Relaxed structures from a DFT study of an N vacancy near the interface of Si3N4 on Si(111)

They can include metastable forms and reference structures, such as a clean host or a free molecule. Learned potentials proposed many of the starting structures, and made any amorphous part.

A periodic cell (H25N82Si172, charge +2, net moment 1 μB), relaxed in r2SCAN:
279
Lattice="11.5491 0 0 0 13.3358 0 -0.9832 0.6514 26.3475" pbc="T T T"
Si 7.502 6.569 0.446
Si 1.649 3.28 0.523
Si 11.222 6.728 0.496
Si 11.141 0.373 0.616
Si 3.658 7.002 0.596
Si 1.792 10.261 0.638
Si 5.707 10.202 0.727
Si 5.327 3.745 0.827
Si 3.686 0.184 0.869
Si 9.448 3.428 0.911
Si 9.345 10.267 0.93
Si 7.562 0.171 1.139
Si 1.712 5.658 1.134
Si 11.351 9.045 1.29
Si 1.59 12.515 1.345
Si 7.513 8.883 1.396
Si 3.677 9.168 1.489
Si 3.568 2.407 1.608
Si 7.381 2.512 1.598
Si 9.385 5.695 1.573
Si 5.518 5.9 1.58
Si 5.584 12.376 1.633
Si 11.355 2.396 1.717
Si 9.496 12.436 1.83
Si 1.71 5.704 3.641
Si 11.356 9.049 3.729
Si 7.473 9.004 3.804
Si 3.648 9.096 3.839
Si 1.655 12.447 3.773
Si 3.594 2.422 3.945
Si 7.43 2.447 3.945
Si 9.389 5.732 3.916
Si 5.548 5.798 3.932
Si 11.328 2.4 4.022
Si 5.535 12.417 3.951
Si 9.446 12.412 4.101
Si 1.714 7.92 4.532
Si 11.351 4.649 4.634
Si 3.595 4.656 4.641
Si 9.426 7.97 4.611
Si 3.573 11.319 4.603
Si 7.461 11.258 4.641
Si 1.694 1.275 4.73
Si 5.523 1.314 4.712
Si 7.455 4.656 4.713
Si 5.542 8.003 4.699
Si -0.173 11.254 4.664
Si 9.361 1.325 4.757
Si 1.707 7.924 6.93
Si 3.594 11.307 6.949
Si -0.24 4.628 7.002
Si 3.602 4.627 7.026
Si 5.526 7.985 7.047
Si 9.394 7.958 6.977
Si -0.209 11.297 7.008
Si 7.431 11.29 7
Si 1.691 1.291 7.078
Si 5.532 1.315 7.062
Si 9.348 1.306 7.102
Si 7.46 4.64 7.056
Si -0.225 6.84 7.749
Si 1.701 10.162 7.709
Si 9.376 10.192 7.701
Si -0.25 0.198 7.833
Si 1.663 3.529 7.835
Si 3.615 6.831 7.81
Si 7.449 6.864 7.791
Si 5.499 10.216 7.801
Si 3.621 13.497 7.795
Si 5.544 3.539 7.859
Si 9.373 3.521 7.857
Si 7.416 13.508 7.867
Si 1.686 10.192 10.031
Si 9.353 10.191 10.022
Si -0.235 6.823 10.096
Si 7.418 6.845 10.141
Si 3.627 13.484 10.13
Si 1.638 3.532 10.212
Si 5.566 3.533 10.245
Si 9.34 3.495 10.231
Si 3.628 6.796 10.18
Si 5.486 10.208 10.162
Si -0.26 13.566 10.203
Si 7.39 13.499 10.257
Si -0.256 9.083 10.691
Si 3.604 2.383 10.819
Si 3.551 9.038 10.828
Si 7.439 9.084 10.822
Si 9.353 5.748 10.87
Si 1.685 12.409 10.862
Si 9.363 12.381 10.859
Si 1.677 5.762 10.999
Si 7.437 2.365 11.15
Si -0.291 2.458 11.104
Si 5.555 5.739 11.119
Si 5.462 12.378 11.114
Si -0.305 9.075 12.972
Si 3.574 2.383 13.113
Si 3.449 9.048 13.138
Si 7.376 9.093 13.141
Si 9.348 5.799 13.191
Si 9.341 12.349 13.176
Si 1.637 12.464 13.199
Si 1.752 5.794 13.387
Si -0.334 2.568 13.541
Si 7.435 2.32 13.624
Si 5.603 5.744 13.578
Si 5.37 12.329 13.556
Si 9.334 8.042 13.849
Si -0.244 11.251 13.835
Si 1.634 1.383 14.003
Si 1.495 8.047 14.039
Si 5.414 8.104 13.987
Si 7.421 11.254 14.018
Si 3.634 4.507 14.091
Si -0.27 5.014 14.207
Si 3.345 11.133 14.152
Si 9.482 1.07 14.263
Si 5.275 1.236 14.308
Si 7.651 4.643 14.365
H 7.626 11.056 15.488
N 9.641 8.188 15.573
N 5.355 8.747 15.605
N 0.053 11.193 15.591
N 1.899 1.499 15.722
N 3.506 3.922 15.708
H 7.149 2.071 15.791
N 0.991 8.4 15.773
N 2.918 10.456 15.801
N -0.55 5.819 15.851
H 9.358 9.092 15.943
N 9.77 13.612 15.856
N 4.728 1.281 16.049
N 8.157 4.704 16.074
H 6.136 8.462 16.194
H 1.512 0.779 16.334
Si 3.283 2.285 16.297
Si -0.464 7.571 16.28
Si 1.248 10.08 16.255
Si 4.217 9.565 16.581
Si 10.857 12.383 16.585
Si 9.769 4.931 16.716
N 7.194 2.155 16.81
H -0.241 3.061 16.758
N 10.418 3.373 17.125
Si 8.691 13.407 17.198
Si 5.886 1.141 17.324
Si 7.142 3.85 17.272
Si 4.025 4.395 17.294
N 6.969 12.997 17.278
N 5.647 4.487 17.545
H 3.16 7.617 17.46
H 8.126 7.75 17.5
N 5.088 10.625 17.632
N 9.599 11.91 17.649
N 0.598 13.041 17.623
H 2.011 5.428 17.662
N 3.61 8.479 17.759
N 3.171 2.896 17.898
N 10.784 8.112 18.015
N 0.929 10.346 17.974
Si 6.519 11.515 18.032
H 0.269 0.532 18.119
N 2.934 5.536 18.074
N 9.579 5.752 18.225
Si 9.23 7.378 18.375
N 9.337 0.994 18.515
Si 9.693 2.657 18.474
N 7.741 10.339 18.48
H 3.459 12.997 18.514
N 8.183 3.54 18.682
Si 1.298 11.876 18.654
H 10.262 5.451 18.913
N 5.014 1.408 18.956
Si 0.006 9.285 19.008
N 3.056 12.179 18.983
Si 9.162 11.168 19.094
Si 4.421 11.05 19.154
N 6.08 8.049 19.317
Si 4.39 8.3 19.258
Si 3.711 2.574 19.437
H 7.171 0.948 19.461
N 5.743 12.066 19.5
Si 7.277 9.21 19.623
H -0.021 3.496 19.695
N -0.654 2.712 19.822
Si 3.02 5.577 19.787
Si 8.512 0.555 19.933
N 8.43 7.76 19.963
N 10.255 10.096 19.973
H 1.561 1.855 20.06
Si 5.475 13.618 20.142
Si 7.729 4.165 20.158
N 3.644 7.121 20.184
N 4.112 9.741 20.206
N 3.997 4.166 20.319
N 6.57 5.408 20.28
N 1.103 8.986 20.327
N 8.468 12.236 20.29
N 1.054 11.978 20.36
Si 6.804 7.002 20.453
N 2.448 1.948 20.563
N 1.514 6.061 20.676
H 9.031 7.891 20.785
Si 2.132 7.698 20.865
Si 2.717 12.384 20.854
N 9.201 4.419 21.006
N 6.647 3.197 21.128
N 8.881 1.607 21.232
Si 5.469 4.421 21.211
N 7.101 9.876 21.16
Si 9.975 2.883 21.262
Si 1.199 10.504 21.323
N 4.134 13.184 21.278
N 6.403 0.618 21.539
Si 7.661 11.453 21.68
Si 10.155 10.034 21.769
Si 3.712 9.705 21.947
Si 7.352 1.927 21.961
N 2.7 11.073 21.97
N 6.509 7.338 22.126
Si 2.089 2.514 22.187
N 0.953 3.837 22.214
Si 0.919 5.522 22.188
N 2.647 8.4 22.366
Si 9.524 5.016 22.526
Si 6.5 8.962 22.512
N 0.079 10.426 22.529
Si 5.339 13.071 22.507
N 9.034 11.064 22.566
N -0.673 6.049 22.671
N 9.615 8.6 22.741
N 5.329 4.974 22.907
N 6.419 11.84 22.902
N 4.984 9.574 23.023
N 10.051 3.326 23.134
N 0.967 1.604 23.235
N 3.471 2.819 23.212
N 8.192 5.573 23.319
H 2.85 5.696 23.331
Si 6.572 6.145 23.397
N 1.907 6.042 23.484
N 7.561 2.092 23.638
Si 0.187 3.141 23.601
Si 10.551 7.442 23.683
Si 8.855 9.827 23.773
Si 2.054 7.708 23.854
N 4.973 13.82 23.942
Si 4.495 3.999 24.049
N 7.213 9.501 24.036
Si 5.888 10.645 24.051
N 0.45 8.247 24.16
Si 0.138 9.965 24.194
Si 3.815 1.611 24.41
Si 8.988 2.661 24.545
Si 6.34 1.373 24.566
N 10.11 10.14 24.885
H 1.992 11.252 24.927
Si 1.003 1.376 24.986
N 5.185 2.638 25.019
Si 8.426 5.789 25.022
N 6.801 6.516 25.127
H 3.903 8.436 25.063
N 0.642 3.167 25.246
N 9.74 6.939 25.162
N 3.073 7.872 25.215
N 1.104 10.877 25.233
H 4.828 12.21 25.192
H 10.02 11.067 25.285
N 2.642 1.031 25.436
N 9.729 1.422 25.358
N 4.052 4.825 25.449
H 3.731 5.785 25.352
N 4.996 11.218 25.36
N 8.653 4.124 25.492
H 8.026 13.832 25.668
H 8.144 11.293 25.845
N 7.011 13.893 25.821
H 5.329 2.909 26.007

A periodic cell (H25N82Si172, charge +2, net moment 1 μB), relaxed in r2SCAN:
279
Lattice="11.5491 0 0 0 13.3358 0 -0.9832 0.6514 26.3475" pbc="T T T"
Si 1.665 3.346 0.433
Si 7.514 6.484 0.483
Si 11.226 6.693 0.497
Si 3.694 6.973 0.593
Si 3.538 0.128 0.666
Si 11.195 0.271 0.714
Si 5.32 3.577 0.738
Si 1.791 10.193 0.67
Si 5.702 10.209 0.721
Si 9.452 3.331 0.884
Si 9.329 10.215 0.934
Si 7.485 0.144 1.096
Si 1.729 5.671 1.149
Si 11.341 9.003 1.281
Si 7.49 8.837 1.389
Si 3.531 2.325 1.53
Si 7.341 2.457 1.542
Si 5.509 5.756 1.526
Si 3.701 9.127 1.503
Si 1.604 12.408 1.484
Si 9.413 5.619 1.573
Si 5.479 12.391 1.569
Si 11.399 2.379 1.685
Si 9.422 12.403 1.787
Si 1.717 5.676 3.638
Si 11.344 9.005 3.722
Si 7.46 8.968 3.788
Si 3.646 9.06 3.845
Si 3.575 2.359 3.879
Si 7.431 2.412 3.893
Si 5.544 5.742 3.881
Si 9.394 5.68 3.91
Si 1.639 12.396 3.856
Si 5.487 12.401 3.898
Si 11.332 2.368 3.997
Si 9.428 12.385 4.067
Si 1.712 7.888 4.536
Si 3.602 4.599 4.611
Si 11.365 4.617 4.636
Si 9.417 7.929 4.603
Si 7.431 11.237 4.6
Si 3.576 11.277 4.632
Si 1.694 1.251 4.743
Si 5.521 1.289 4.683
Si 9.357 1.3 4.734
Si 7.452 4.612 4.693
Si 5.541 7.947 4.685
Si 11.341 11.206 4.674
Si 1.699 7.889 6.926
Si 5.527 1.291 7.034
Si -0.239 4.602 7
Si 3.6 4.589 7.001
Si 7.458 4.611 7.034
Si 5.523 7.943 7.032
Si 9.386 7.926 6.97
Si -0.233 11.265 7.012
Si 3.59 11.273 6.966
Si 7.416 11.268 6.97
Si 1.683 1.27 7.083
Si 9.347 1.281 7.08
Si 1.69 10.127 7.707
Si 9.359 10.163 7.707
Si 1.665 3.511 7.844
Si 5.548 3.514 7.847
Si 9.374 3.499 7.848
Si -0.23 6.817 7.764
Si 3.612 6.796 7.806
Si 7.45 6.831 7.793
Si 5.502 10.177 7.797
Si -0.256 13.509 7.831
Si 3.625 13.476 7.789
Si 7.417 13.486 7.853
Si 1.678 10.157 10.023
Si 9.343 10.17 10.031
Si -0.242 6.809 10.116
Si 7.418 6.82 10.143
Si 3.627 13.465 10.119
Si 1.634 3.525 10.218
Si 5.572 3.517 10.23
Si 9.343 3.481 10.221
Si 3.621 6.773 10.18
Si 5.487 10.175 10.154
Si -0.265 13.549 10.197
Si 7.395 13.48 10.244
Si -0.26 9.07 10.727
Si 3.61 2.373 10.8
Si 3.551 9.017 10.841
Si 7.44 9.057 10.84
Si 1.685 12.377 10.832
Si 9.353 5.73 10.9
Si 9.368 12.364 10.874
Si 1.674 5.755 11.032
Si -0.291 2.444 11.107
Si 7.451 2.351 11.141
Si 5.554 5.723 11.121
Si 5.47 12.352 11.089
Si -0.304 9.086 13.016
Si 3.587 2.391 13.086
Si 9.337 5.802 13.229
Si 3.448 9.048 13.156
Si 7.379 9.08 13.157
Si 9.354 12.344 13.194
Si 1.641 12.429 13.153
Si 1.742 5.821 13.43
Si -0.325 2.574 13.541
Si 5.381 12.311 13.512
Si 7.468 2.321 13.608
Si 5.595 5.747 13.575
Si 1.64 1.343 13.921
Si 9.343 8.051 13.896
Si -0.228 11.265 13.89
Si 5.413 8.111 14.017
Si 7.43 11.246 14.013
Si 3.633 4.517 14.098
Si 1.5 8.083 14.11
Si 5.328 1.226 14.226
Si 3.355 11.139 14.158
Si 9.52 1.063 14.29
Si -0.277 5.044 14.264
Si 7.632 4.648 14.394
H 7.614 11.04 15.48
N 1.96 1.388 15.615
N 9.649 8.228 15.615
N 5.349 8.736 15.636
N 0.111 11.261 15.631
N 3.519 3.9 15.704
H 7.236 2.09 15.774
N 1.001 8.459 15.835
N 2.947 10.493 15.807
N -0.58 5.863 15.891
N 9.812 13.618 15.872
N 4.789 1.233 15.953
H 9.332 9.12 15.987
Si 3.331 2.212 16.14
N 8.088 4.727 16.109
H 6.115 8.428 16.232
H 1.462 0.833 16.313
Si 1.284 10.153 16.341
Si -0.458 7.63 16.352
Si 4.237 9.601 16.617
Si 9.71 4.986 16.75
Si 10.919 12.422 16.671
N 7.209 2.142 16.793
H -0.274 3.157 16.815
N 10.343 3.414 17.112
Si 5.95 1.044 17.228
N 7.011 12.935 17.22
Si 8.721 13.38 17.196
Si 7.097 3.819 17.31
Si 3.974 4.287 17.351
H 3.147 7.682 17.528
H 3.381 12.432 17.534
N 5.58 4.372 17.641
H 8.157 7.845 17.555
N 5.108 10.621 17.68
N 9.622 11.913 17.669
N 0.577 13.135 17.74
N 3.106 2.709 17.764
H 1.988 5.408 17.783
N 3.594 8.551 17.796
N 0.95 10.482 18.046
Si 6.552 11.463 18.036
N 10.808 8.181 18.081
H 0.182 0.604 18.223
N 2.917 5.392 18.195
N 9.529 5.811 18.252
Si 9.242 7.447 18.443
N 9.315 1.012 18.499
Si 9.643 2.68 18.47
N 7.792 10.325 18.512
N 3.145 12.316 18.519
N 8.126 3.556 18.719
Si 1.468 12.039 18.756
N 5.098 1.243 18.85
H 10.08 5.415 19.006
Si 3.564 1.877 19.071
Si 0.043 9.402 19.058
Si 9.179 11.195 19.127
Si 4.362 11.24 19.183
Si 4.364 8.483 19.317
H 7.163 0.934 19.432
N 6.045 8.141 19.413
N 5.855 12.021 19.502
H -0.02 3.527 19.623
Si 7.287 9.255 19.697
N -0.665 2.759 19.776
Si 8.502 0.575 19.926
Si 2.975 5.73 19.874
N 8.41 7.778 20.023
N 10.277 10.165 20.013
H 1.59 1.782 20.236
Si 7.647 4.186 20.201
N 3.608 7.27 20.175
Si 5.556 13.531 20.152
N 6.465 5.436 20.311
N 4.035 9.926 20.269
N 8.496 12.269 20.322
N 1.133 9.149 20.384
N 2.567 1.998 20.455
Si 6.754 7.035 20.508
N 1.413 12.132 20.495
N 1.446 6.265 20.644
N 3.764 4.439 20.799
Si 2.131 7.857 20.889
H 8.998 7.9 20.857
N 9.161 4.461 20.988
N 8.87 1.675 21.168
Si 9.975 2.928 21.213
N 6.6 3.251 21.244
N 7.137 9.917 21.234
N 4.253 13.01 21.216
Si 5.426 4.506 21.375
Si 1.317 10.646 21.412
N 6.448 0.64 21.534
Si 2.723 3.305 21.627
Si 7.681 11.511 21.736
Si 10.188 10.095 21.793
Si 2.659 12.758 21.758
Si 7.385 1.945 21.996
N 1.13 3.962 22.006
Si 3.717 9.83 22.049
Si 0.921 5.651 22.139
N 6.543 7.344 22.203
N 2.684 8.467 22.401
N 2.685 11.12 22.393
Si 9.541 5.024 22.511
N 0.098 10.515 22.544
Si 6.532 8.978 22.571
N 9.063 11.114 22.609
Si 5.363 13.159 22.568
N -0.674 6.081 22.662
N 9.639 8.642 22.765
N 10.197 3.336 23.031
N 5.303 5.014 23.038
N 6.471 11.929 22.986
N 3.426 2.82 23.112
N 5.031 9.616 23.062
N 0.867 1.596 23.287
N 8.21 5.521 23.346
H 2.87 5.773 23.288
Si 0.434 3.23 23.394
N 1.921 6.105 23.457
Si 6.581 6.114 23.466
Si 2.728 1.144 23.609
N 7.728 1.921 23.659
Si 10.566 7.467 23.692
Si 8.879 9.865 23.796
N 4.776 0.629 23.913
Si 2.072 7.766 23.858
Si 4.462 3.853 24.093
N 7.243 9.535 24.09
Si 5.923 10.697 24.077
N 0.458 8.287 24.164
Si 0.158 10.011 24.195
Si 6.202 1.448 24.543
Si 9.17 2.559 24.454
N 10.132 10.163 24.917
Si 0.511 1.556 24.966
N 5.623 2.963 24.976
Si 8.496 5.697 25.035
H 1.964 11.322 24.968
N 0.615 3.376 25.125
H 3.957 8.372 25.069
H 6.398 3.581 25.207
N 6.866 6.424 25.198
N 9.779 6.89 25.167
N 3.063 7.923 25.235
H 4.783 12.248 25.176
N 2.1 0.856 25.305
N 10.283 1.369 25.301
N 1.099 10.9 25.281
H 10.05 11.095 25.306
N 3.83 4.646 25.445
H 3.172 5.409 25.375
N 5.031 11.273 25.387
N 8.757 3.988 25.467
H 7.515 13.16 25.523
H 8.129 11.254 25.85
N 6.946 13.951 25.789

A periodic cell (H25N82Si172, charge -1), relaxed in r2SCAN:
279
Lattice="11.5491 0 0 0 13.3358 0 -0.9832 0.6514 26.3475" pbc="T T T"
Si 1.685 3.348 0.364
Si 7.517 6.539 0.468
Si 11.223 6.704 0.462
Si 3.659 6.954 0.582
Si 1.808 10.216 0.626
Si 3.541 0.201 0.65
Si 11.243 0.306 0.726
Si 5.699 10.235 0.722
Si 5.429 3.71 0.826
Si 9.348 10.261 0.925
Si 9.447 3.399 0.993
Si 7.515 0.198 1.133
Si 1.706 5.662 1.132
Si 11.351 9.025 1.243
Si 7.504 8.88 1.373
Si 3.582 2.403 1.467
Si 3.696 9.129 1.455
Si 1.628 12.43 1.457
Si 5.485 12.433 1.539
Si 7.359 2.497 1.631
Si 9.404 5.683 1.596
Si 5.519 5.863 1.614
Si 11.42 2.413 1.686
Si 9.453 12.439 1.798
Si 1.716 5.688 3.634
Si 11.356 9.031 3.702
Si 3.603 2.404 3.837
Si 7.474 9.004 3.782
Si 3.656 9.074 3.815
Si 1.667 12.417 3.835
Si 9.4 5.723 3.929
Si 5.556 5.804 3.95
Si 5.505 12.431 3.876
Si 7.448 2.432 3.959
Si 11.358 2.391 3.999
Si 9.45 12.405 4.076
Si 1.717 7.906 4.516
Si 3.607 4.625 4.612
Si 11.363 4.634 4.642
Si 9.426 7.965 4.607
Si 3.594 11.291 4.608
Si 7.442 11.268 4.592
Si 1.724 1.277 4.719
Si 5.517 1.31 4.688
Si 7.461 4.643 4.723
Si 5.55 8.004 4.708
Si 11.365 11.228 4.666
Si 9.383 1.317 4.752
Si 1.709 7.908 6.915
Si 5.528 1.298 7.04
Si -0.23 4.607 7.008
Si 3.607 4.599 7.003
Si 9.395 7.946 6.972
Si 5.53 7.979 7.05
Si -0.213 11.276 7.007
Si 3.605 11.286 6.952
Si 7.425 11.286 6.965
Si 1.707 1.278 7.07
Si 9.368 1.286 7.096
Si 7.466 4.623 7.062
Si -0.222 6.824 7.747
Si 1.705 10.144 7.708
Si 9.366 10.181 7.694
Si 1.675 3.51 7.846
Si 3.616 6.808 7.792
Si 7.45 6.849 7.794
Si 5.509 10.205 7.811
Si -0.234 13.515 7.834
Si 3.63 13.478 7.8
Si 5.546 3.515 7.858
Si 9.381 3.5 7.867
Si 7.42 13.498 7.853
Si 1.693 10.171 10.031
Si 9.351 10.172 10.015
Si -0.231 6.803 10.094
Si 7.416 6.824 10.142
Si 3.636 13.462 10.136
Si 1.65 3.506 10.223
Si 5.569 3.502 10.248
Si 9.35 3.467 10.243
Si 3.626 6.772 10.162
Si 5.495 10.192 10.169
Si -0.245 13.543 10.204
Si 7.398 13.481 10.249
Si -0.254 9.064 10.689
Si 3.559 9.012 10.828
Si 7.443 9.062 10.832
Si 3.611 2.354 10.851
Si 9.354 5.727 10.869
Si 1.698 12.386 10.878
Si 9.371 12.36 10.858
Si 1.681 5.739 11.006
Si -0.277 2.43 11.121
Si 5.544 5.713 11.112
Si 5.473 12.361 11.127
Si 7.442 2.34 11.168
Si -0.298 9.053 12.97
Si 3.456 9.017 13.138
Si 7.376 9.069 13.149
Si 3.585 2.336 13.151
Si 9.33 5.782 13.187
Si 9.362 12.329 13.175
Si 1.659 12.437 13.216
Si 1.752 5.768 13.397
Si -0.319 2.548 13.558
Si 5.57 5.712 13.563
Si 5.383 12.301 13.571
Si 7.439 2.285 13.651
Si -0.223 11.226 13.847
Si 9.339 8.027 13.853
Si 1.5 8.022 14.044
Si 5.414 8.069 13.998
Si 7.439 11.232 14.017
Si 1.644 1.351 14.052
Si 3.618 4.458 14.125
Si -0.283 5.007 14.203
Si 3.366 11.09 14.168
Si 9.499 1.045 14.276
Si 7.608 4.636 14.349
Si 5.278 1.191 14.37
H 7.647 11.036 15.484
N 9.648 8.201 15.568
N 5.365 8.676 15.619
N 0.099 11.169 15.585
N 3.495 3.871 15.733
N 1.92 1.449 15.763
H 7.017 2.155 15.806
N -0.582 5.843 15.815
N 1.002 8.378 15.76
N 2.964 10.404 15.797
N 9.793 13.543 15.823
H 9.335 9.091 15.948
N 8.057 4.794 16.043
N 4.736 1.218 16.1
H 6.117 8.331 16.214
Si -0.463 7.583 16.295
Si 1.284 10.047 16.274
H 1.496 0.757 16.392
Si 3.303 2.235 16.363
Si 9.683 4.986 16.643
Si 4.272 9.538 16.626
Si 10.91 12.35 16.61
H -0.33 3.164 16.674
N 7.108 2.245 16.817
N 10.239 3.364 16.835
Si 8.727 13.336 17.184
Si 7.07 3.933 17.286
Si 3.997 4.386 17.328
N 7.002 13.001 17.285
Si 5.909 1.144 17.411
N 5.605 4.628 17.525
H 3.21 7.589 17.529
H 8.143 7.842 17.521
N 9.628 11.876 17.637
H 3.493 12.477 17.574
N 5.18 10.558 17.662
N 0.61 13 17.651
H 1.963 5.377 17.764
N 3.649 8.467 17.797
N 3.232 2.865 17.946
N 10.796 8.122 18.016
N 0.951 10.315 17.96
N 2.911 5.512 18.099
Si 6.556 11.504 18.06
H 0.264 0.474 18.163
N 9.536 5.786 18.162
Si 9.616 2.698 18.28
N 9.369 1.02 18.401
Si 9.233 7.413 18.389
N 7.798 10.362 18.529
N 3.159 12.134 18.469
Si 1.496 11.85 18.61
N 8.142 3.592 18.657
H 10.022 5.353 18.941
N 5.101 1.417 19.04
Si 0.045 9.288 19.019
H 0.141 3.484 19.148
Si 4.384 11.125 19.143
Si 9.208 11.201 19.124
Si 4.412 8.352 19.319
N -0.621 2.872 19.413
N 6.107 8.115 19.395
H 7.317 1.095 19.522
Si 3.724 2.528 19.525
N 5.787 12.056 19.496
Si 7.31 9.268 19.695
Si 3.082 5.538 19.817
Si 8.661 0.666 19.912
H 1.647 1.688 19.884
N 8.462 7.789 19.986
N 10.301 10.127 19.983
Si 7.774 4.169 20.2
N 3.706 7.102 20.183
Si 5.488 13.563 20.204
N 4.072 4.138 20.337
N 6.603 5.417 20.328
N 1.126 8.914 20.334
N 4.069 9.805 20.25
N 1.403 11.793 20.302
N 8.562 12.328 20.284
N 2.427 1.86 20.517
Si 6.834 7.018 20.487
N 1.54 6.058 20.595
H 9.082 7.876 20.799
N 9.284 4.51 20.93
Si 2.185 7.647 20.851
Si 10.366 3.136 20.995
N 9.152 1.794 21.13
N 7.151 9.99 21.211
N 6.759 3.228 21.263
Si 5.51 4.427 21.313
Si 1.303 10.402 21.324
N 4.252 13.029 21.341
N 6.559 0.61 21.544
Si 2.575 12.506 21.459
Si 7.682 11.615 21.715
N 0.341 3.867 21.762
Si 10.159 10.108 21.771
Si 7.6 1.934 21.965
Si 0.711 5.511 21.977
Si 3.716 9.686 22.027
Si 1.992 1.193 22.15
N 6.607 7.414 22.154
N 2.66 10.972 22.284
N 2.691 8.288 22.378
Si 9.508 5.014 22.518
N -0.802 6.214 22.5
Si 6.572 9.031 22.543
N 0.103 10.441 22.486
N 9.07 11.185 22.588
Si 5.421 13.22 22.613
N 9.584 8.706 22.769
N 5.345 5.104 22.936
N 6.463 11.947 23.033
N 0.567 1.637 23.134
N 5.035 9.59 23.057
N 10.005 3.526 23.345
N 8.171 5.542 23.339
Si 0.165 3.304 23.37
N 1.682 5.874 23.378
Si 6.598 6.195 23.404
H 2.443 5.206 23.514
N 3.41 3.219 23.607
Si 10.51 7.482 23.631
N 7.828 1.904 23.659
Si 1.99 7.53 23.795
Si 8.878 9.944 23.792
Si 3.331 1.594 23.892
N 4.947 0.819 23.953
N 0.44 8.236 24.115
N 7.248 9.586 24.085
Si 0.184 9.962 24.15
Si 5.897 10.701 24.073
Si 4.637 4.108 24.214
Si 6.37 1.63 24.581
Si 9.164 2.643 24.557
Si 0.586 1.58 24.872
N 10.165 10.197 24.89
H 2.012 11.255 24.922
N 5.824 3.147 25.035
Si 8.459 5.721 25.017
H 3.874 8.181 24.962
N 0.644 3.371 25.06
N 9.771 6.888 25.142
N 6.867 6.521 25.172
N 2.995 7.719 25.183
N 1.131 10.864 25.232
H 4.823 12.287 25.212
N 2.186 0.961 25.27
N 10.343 1.408 25.342
H 6.62 3.714 25.321
H 10.136 11.132 25.281
N 5 11.294 25.376
H 3.761 5.912 25.488
N 8.646 4.043 25.587
N 4.253 5.033 25.584
H 7.596 13.287 25.554
N 7.048 0.752 25.84
H 8.155 11.307 25.841
